Relaxed surfaces of VO2 (P21/c)

Miller indices refer to the conventional cell with roughly a = 5.7 Å, b = 4.5 Å, c = 5.4 Å, beta = 122.3°. A slab's termination, or an adsorbate's site, needn't be the most stable one. Unless it was free, the lattice is the bulk crystal's, which may come from another functional.

A (011) slab (48 O and 24 V atoms, net moment 24 μB), relaxed in r2SCAN:
72
Lattice="7.0134 0 0 -2.4189 10.3814 0 0 0 23.5937" pbc="T T F"
O 1.163 2.672 7.133
O 3.455 7.845 7.149
O 0.033 0.115 7.215
O 2.318 5.284 7.239
V 0.645 1.498 8.138
V 2.924 6.65 8.131
O 2.401 0.559 8.303
O 5.779 2.166 8.3
O 3.536 3.142 8.321
O -0.089 4.749 8.316
O 4.689 5.746 8.313
O 1.068 7.349 8.313
O -1.171 8.335 8.287
O 2.213 9.937 8.289
V 4.108 9.321 8.445
V 1.793 4.101 8.517
V 4.095 1.342 8.699
V 5.222 3.945 8.706
V -0.628 6.537 8.699
V 0.513 9.139 8.693
O 1.12 2.58 9.685
O 3.419 7.765 9.717
O 4.535 10.287 9.74
O 2.243 5.117 9.78
O 4.075 1.298 10.438
O 5.214 3.902 10.443
O -0.656 6.506 10.439
O 0.501 9.093 10.435
V 3.418 7.756 11.49
V 1.116 2.554 11.566
O 1.748 0.787 11.772
O 6.394 1.836 11.78
V 4.603 2.604 11.785
O 2.847 3.38 11.786
O 0.562 4.405 11.786
V -1.195 5.181 11.788
O 4.028 5.949 11.792
O 1.661 6.998 11.801
V -0.106 7.803 11.786
O -1.877 8.582 11.788
O 2.867 9.584 11.785
V 1.096 10.364 11.787
V 2.293 5.231 12.006
V 7.005 0.029 12.082
O 4.065 1.28 13.133
O 5.208 3.883 13.13
O -0.666 6.487 13.135
O 0.489 9.074 13.138
O 1.166 2.668 13.793
O 3.468 7.879 13.832
O 7.003 0.02 13.856
O 2.289 5.205 13.888
V 4.037 1.248 14.874
V 5.2 3.84 14.867
V -0.687 6.443 14.873
V 0.477 9.028 14.88
V 1.616 3.684 15.055
V 3.895 8.846 15.128
O 2.341 0.436 15.259
O 5.733 2.04 15.26
O 3.498 3.036 15.256
O -0.127 4.643 15.251
O 4.643 5.619 15.273
O 1.007 7.227 15.27
O -1.223 8.229 15.284
O 2.161 9.832 15.286
V 0.485 1.135 15.441
V 2.764 6.287 15.434
O 1.091 2.501 16.334
O 2.246 5.114 16.439
O 3.376 7.67 16.358
O 4.549 10.322 16.423

A (011) slab with H2O added as an adsorbate (2 H, 49 O and 24 V atoms, net moment 24 μB), relaxed in r2SCAN with the first 44 atoms held:
75
Lattice="7.0134 0 0 -2.4189 10.3814 0 0 0 23.5937" pbc="T T F"
O 1.163 2.672 5.883
O 3.455 7.845 5.899
O 0.033 0.115 5.965
O 2.318 5.284 5.989
V 0.645 1.498 6.888
V 2.924 6.65 6.881
O 5.779 2.166 7.05
O -1.171 8.335 7.037
O 2.213 9.937 7.039
O 2.401 0.559 7.053
O 3.536 3.142 7.071
O -0.089 4.749 7.066
O 4.689 5.746 7.063
O 1.068 7.349 7.063
V 4.108 9.321 7.195
V 1.793 4.101 7.267
V 4.095 1.342 7.449
V -0.628 6.537 7.449
V 0.513 9.139 7.443
V 5.222 3.945 7.456
O 1.12 2.58 8.435
O 2.243 5.117 8.53
O 3.419 7.765 8.467
O 4.535 10.287 8.49
O 4.075 1.298 9.188
O 5.214 3.902 9.193
O -0.656 6.506 9.189
O 0.501 9.093 9.185
V 3.418 7.756 10.24
V 1.116 2.554 10.316
O 1.748 0.787 10.522
O 6.394 1.836 10.53
V 4.603 2.604 10.535
O 2.847 3.38 10.536
O 0.562 4.405 10.536
V -1.195 5.181 10.538
O 4.028 5.949 10.542
V -0.106 7.803 10.536
O -1.877 8.582 10.538
O 2.867 9.584 10.535
V 1.096 10.364 10.537
O 1.661 6.998 10.551
V 7.005 0.029 10.832
V 2.293 5.231 10.756
O 4.065 1.273 11.903
O 5.217 3.891 11.863
O -0.666 6.488 11.886
O 0.495 9.063 11.873
O 1.162 2.67 12.525
O 6.982 0.01 12.606
O 2.282 5.22 12.645
O 3.466 7.868 12.579
V 5.217 3.848 13.596
V -0.686 6.438 13.623
V 0.466 9.018 13.608
V 4.041 1.256 13.697
V 1.637 3.69 13.768
O 2.296 0.402 13.941
O 3.505 3.096 13.925
V 3.889 8.846 13.862
O 5.78 2.074 13.957
O -0.114 4.643 13.998
O 4.648 5.619 14.028
O 1.005 7.221 14.031
O -1.226 8.225 14.037
O 2.142 9.798 14.036
V 0.483 1.134 14.174
V 2.763 6.289 14.198
O 1.159 2.479 15.077
O 3.376 7.667 15.116
O 2.255 5.113 15.203
O 4.529 10.339 15.174
O 3.892 1.422 15.911
H 2.998 1.765 16.066
H 3.947 0.568 16.354
